Relaxed structures from a DFT study of these cases:
- Hf (P63/mmc)
- pseudomorphic Hf on bare TiN(111), ending in Ti

They can include metastable forms and reference structures, such as a clean host or a free molecule. Learned potentials proposed many of the starting structures, and made any amorphous part.

Whole layers (HfN3OTi4, net moment 0.8 μB), relaxed in r2SCAN+rVV10 with the first 4 atoms held:
9
Lattice="2.5869 -1.4935 0 0 2.9871 0 0 0 30.2" pbc="T T F"
O 0 0 2
Ti 1.725 0 2.95
N 0.862 1.494 4.169
Ti 0 0 5.389
N 1.725 0 6.622
Ti 0.862 1.494 7.866
N 0 0 9.056
Ti 1.725 0 10.228
Hf 0 0 12.757

Whole layers (HfN3OTi4, net moment 1.4 μB), relaxed in r2SCAN+rVV10 with the first 4 atoms held:
9
Lattice="2.5869 -1.4935 0 0 2.9871 0 0 0 30.2" pbc="T T F"
O 0 0 2
Ti 1.725 0 2.95
N 0.862 1.494 4.169
Ti 0 0 5.389
N 1.725 0 6.622
Ti 0.862 1.494 7.859
N 0 0 9.078
Ti 1.725 0 10.206
Hf 1.725 0 12.958

Whole layers (HfN3OTi4, net moment 0.4 μB), relaxed in r2SCAN+rVV10 with the first 4 atoms held:
9
Lattice="2.5869 -1.4935 0 0 2.9871 0 0 0 30.2" pbc="T T F"
O 0 0 2
Ti 1.725 0 2.95
N 0.862 1.494 4.169
Ti 0 0 5.389
N 1.725 0 6.621
Ti 0.862 1.493 7.844
N 0 0 9.064
Ti 1.725 0 10.24
Hf 0.86 1.497 12.729

Whole layers (HfN3OTi4), relaxed in PBEsol with the first 4 atoms held:
9
Lattice="2.5869 -1.4935 0 0 2.9871 0 0 0 30.2" pbc="T T F"
O 0 0 2
Ti 1.725 0 2.95
N 0.862 1.494 4.169
Ti 0 0 5.389
N 1.725 0 6.607
Ti 0.862 1.494 7.819
N 0 0 9.041
Ti 1.725 0 10.185
Hf 0.862 1.493 12.666

Whole layers (HfN3OTi4), relaxed in rev-vdW-DF2 with the first 4 atoms held:
9
Lattice="2.5869 -1.4935 0 0 2.9871 0 0 0 30.2" pbc="T T F"
O 0 0 2
Ti 1.725 0 2.95
N 0.862 1.494 4.169
Ti 0 0 5.389
N 1.725 0 6.625
Ti 0.862 1.494 7.849
N 0 0 9.08
Ti 1.725 0 10.244
Hf 0.862 1.493 12.737

Whole layers (HfN3OTi4, net moment 0.1 μB), relaxed in RPBE with the first 4 atoms held:
9
Lattice="2.5869 -1.4935 0 0 2.9871 0 0 0 30.2" pbc="T T F"
O 0 0 2
Ti 1.725 0 2.95
N 0.862 1.494 4.169
Ti 0 0 5.389
N 1.725 0 6.656
Ti 0.862 1.494 7.901
N 0 0 9.149
Ti 1.725 0 10.331
Hf 0.862 1.493 12.878

Whole layers (Hf2N3OTi4, net moment 0.6 μB), relaxed in r2SCAN+rVV10 with the first 4 atoms held:
10
Lattice="2.5869 -1.4935 0 0 2.9871 0 0 0 30.2" pbc="T T F"
O 0 0 2
Ti 1.725 0 2.95
N 0.862 1.494 4.169
Ti 0 0 5.389
N 1.725 0 6.62
Ti 0.862 1.494 7.867
N 0 0 9.068
Ti 1.725 0 10.206
Hf 0 2.987 12.804
Hf 1.725 -0.001 15.307

Whole layers (Hf2N3OTi4, net moment 0.5 μB), relaxed in r2SCAN+rVV10 with the first 4 atoms held:
10
Lattice="2.5869 -1.4935 0 0 2.9871 0 0 0 30.2" pbc="T T F"
O 0 0 2
Ti 1.725 0 2.95
N 0.862 1.494 4.169
Ti 0 0 5.389
N 1.725 0 6.627
Ti 0.862 1.494 7.858
N 0 0 9.073
Ti 1.724 0 10.228
Hf 0.864 1.497 12.791
Hf 1.726 0.003 15.308

Whole layers (Hf2N3OTi4, net moment 0.1 μB), relaxed in r2SCAN+rVV10 with the first 4 atoms held:
10
Lattice="2.5869 -1.4935 0 0 2.9871 0 0 0 30.2" pbc="T T F"
O 0 0 2
Ti 1.725 0 2.95
N 0.862 1.494 4.169
Ti 0 0 5.389
N 1.724 0 6.623
Ti 0.862 1.494 7.849
N 0 0 9.067
Ti 1.724 0 10.23
Hf 0.87 1.48 12.775
Hf 0.01 2.971 15.302

Whole layers (Hf2N3OTi4, net moment 0.1 μB), relaxed in r2SCAN+rVV10 with the first 4 atoms held:
10
Lattice="2.5869 -1.4935 0 0 2.9871 0 0 0 30.2" pbc="T T F"
O 0 0 2
Ti 1.725 0 2.95
N 0.862 1.494 4.169
Ti 0 0 5.389
N 1.725 0 6.622
Ti 0.862 1.494 7.869
N 0 0 9.065
Ti 1.725 0 10.219
Hf 0 2.986 12.789
Hf 0.863 1.493 15.299

Whole layers (Hf2N3OTi4), relaxed in PBEsol with the first 4 atoms held:
10
Lattice="2.5869 -1.4935 0 0 2.9871 0 0 0 30.2" pbc="T T F"
O 0 0 2
Ti 1.725 0 2.95
N 0.862 1.494 4.169
Ti 0 0 5.389
N 1.725 0 6.614
Ti 0.862 1.494 7.835
N 0 0 9.051
Ti 1.725 0 10.173
Hf 0.862 1.493 12.734
Hf 1.725 0 15.201

Whole layers (Hf2N3OTi4), relaxed in rev-vdW-DF2 with the first 4 atoms held:
10
Lattice="2.5869 -1.4935 0 0 2.9871 0 0 0 30.2" pbc="T T F"
O 0 0 2
Ti 1.725 0 2.95
N 0.862 1.494 4.169
Ti 0 0 5.389
N 1.725 0 6.632
Ti 0.862 1.494 7.864
N 0 0 9.089
Ti 1.725 0 10.234
Hf 0.863 1.493 12.801
Hf 1.725 0 15.304

Whole layers (Hf2N3OTi4, net moment 0.3 μB), relaxed in RPBE with the first 4 atoms held:
10
Lattice="2.5869 -1.4935 0 0 2.9871 0 0 0 30.2" pbc="T T F"
O 0 0 2
Ti 1.725 0 2.95
N 0.862 1.494 4.169
Ti 0 0 5.389
N 1.725 0 6.661
Ti 0.862 1.494 7.913
N 0 0 9.155
Ti 1.725 0 10.322
Hf 0.862 1.493 12.938
Hf 1.725 0 15.539

Whole layers (Hf3N3OTi4, net moment 0.8 μB), relaxed in r2SCAN+rVV10 with the first 4 atoms held:
11
Lattice="2.5869 -1.4935 0 0 2.9871 0 0 0 30.2" pbc="T T F"
O 0 0 2
Ti 1.725 0 2.95
N 0.862 1.494 4.169
Ti 0 0 5.389
N 1.725 0 6.624
Ti 0.862 1.494 7.855
N 0 0 9.068
Ti 1.725 0 10.226
Hf 0.863 1.493 12.775
Hf 1.727 0 15.45
Hf 0.003 0 18.009

Whole layers (Hf3N3OTi4, net moment 0.6 μB), relaxed in r2SCAN+rVV10 with the first 4 atoms held:
11
Lattice="2.5869 -1.4935 0 0 2.9871 0 0 0 30.2" pbc="T T F"
O 0 0 2
Ti 1.725 0 2.95
N 0.862 1.494 4.169
Ti 0 0 5.389
N 1.725 0 6.618
Ti 0.862 1.494 7.865
N 0 0 9.062
Ti 1.725 0 10.206
Hf 0.001 0 12.785
Hf 1.725 0 15.452
Hf 0 0.001 17.97

Whole layers (Hf3N3OTi4, net moment 0.2 μB), relaxed in r2SCAN+rVV10 with the first 4 atoms held:
11
Lattice="2.5869 -1.4935 0 0 2.9871 0 0 0 30.2" pbc="T T F"
O 0 0 2
Ti 1.725 0 2.95
N 0.862 1.494 4.169
Ti 0 0 5.389
N 1.725 0 6.62
Ti 0.862 1.494 7.847
N 0 0 9.061
Ti 1.724 0 10.225
Hf 0.863 1.494 12.763
Hf 0.002 0.003 15.431
Hf 1.728 0.004 17.966

Whole layers (Hf3N3OTi4, net moment 0.4 μB), relaxed in r2SCAN+rVV10 with the first 4 atoms held:
11
Lattice="2.5869 -1.4935 0 0 2.9871 0 0 0 30.2" pbc="T T F"
O 0 0 2
Ti 1.725 0 2.95
N 0.862 1.494 4.169
Ti 0 0 5.389
N 1.725 0 6.619
Ti 0.862 1.493 7.847
N 0 0 9.065
Ti 1.725 0 10.223
Hf 0.86 1.497 12.775
Hf 2.584 -1.49 15.464
Hf 0.86 1.497 17.991

Whole layers (Hf3N3OTi4, net moment 0.1 μB), relaxed in r2SCAN+rVV10 with the first 4 atoms held:
11
Lattice="2.5869 -1.4935 0 0 2.9871 0 0 0 30.2" pbc="T T F"
O 0 0 2
Ti 1.725 0 2.95
N 0.862 1.494 4.169
Ti 0 0 5.389
N 1.725 0 6.619
Ti 0.862 1.494 7.862
N 0 0 9.06
Ti 1.725 0 10.214
Hf 2.587 1.493 12.78
Hf 0.862 1.493 15.436
Hf 1.723 -0.001 17.972

Whole layers (Hf3N3OTi4, net moment 0.5 μB), relaxed in r2SCAN+rVV10 with the first 4 atoms held:
11
Lattice="2.5869 -1.4935 0 0 2.9871 0 0 0 30.2" pbc="T T F"
O 0 0 2
Ti 1.725 0 2.95
N 0.862 1.494 4.169
Ti 0 0 5.389
N 1.725 0 6.619
Ti 0.862 1.494 7.866
N 0 0 9.063
Ti 1.725 0 10.214
Hf 0.001 0 12.798
Hf 0.863 1.494 15.474
Hf 2.585 -1.49 17.998

Whole layers (Hf3N3OTi4), relaxed in PBEsol with the first 4 atoms held:
11
Lattice="2.5869 -1.4935 0 0 2.9871 0 0 0 30.2" pbc="T T F"
O 0 0 2
Ti 1.725 0 2.95
N 0.862 1.494 4.169
Ti 0 0 5.389
N 1.726 0 6.609
Ti 0.864 1.493 7.83
N 0.002 0 9.044
Ti 1.727 0 10.166
Hf 0.725 1.493 12.722
Hf 1.694 0.001 15.366
Hf 0.792 1.492 17.828

Whole layers (Hf3N3OTi4), relaxed in rev-vdW-DF2 with the first 4 atoms held:
11
Lattice="2.5869 -1.4935 0 0 2.9871 0 0 0 30.2" pbc="T T F"
O 0 0 2
Ti 1.725 0 2.95
N 0.862 1.494 4.169
Ti 0 0 5.389
N 1.726 -0.001 6.628
Ti 0.863 1.493 7.86
N 0.001 -0.001 9.084
Ti 1.727 -0.002 10.227
Hf 0.713 1.511 12.793
Hf 1.703 0.004 15.469
Hf 0.79 1.503 17.966

Whole layers (Hf3N3OTi4, net moment 0.2 μB), relaxed in RPBE with the first 4 atoms held:
11
Lattice="2.5869 -1.4935 0 0 2.9871 0 0 0 30.2" pbc="T T F"
O 0 0 2
Ti 1.725 0 2.95
N 0.862 1.494 4.169
Ti 0 0 5.389
N 1.722 0.001 6.657
Ti 0.861 1.495 7.91
N 2.585 -1.492 9.152
Ti 1.72 0.002 10.315
Hf 1.077 1.497 12.937
Hf 1.759 -0.001 15.69
Hf 0.975 1.495 18.298

Whole layers (Hf3N3OTi4, net moment 0.7 μB), relaxed in r2SCAN+rVV10 with the first 4 atoms held:
11
Lattice="2.5869 -1.4935 0 0 2.9871 0 0 0 30.2" pbc="T T F"
O 0 0 2
Ti 1.725 0 2.95
N 0.862 1.494 4.169
Ti 0 0 5.389
N 1.725 0 6.622
Ti 0.863 1.494 7.851
N 0.001 0 9.064
Ti 1.726 0 10.224
Hf 0.87 1.493 12.765
Hf 1.726 0 15.44
Hf 0.869 1.494 17.964
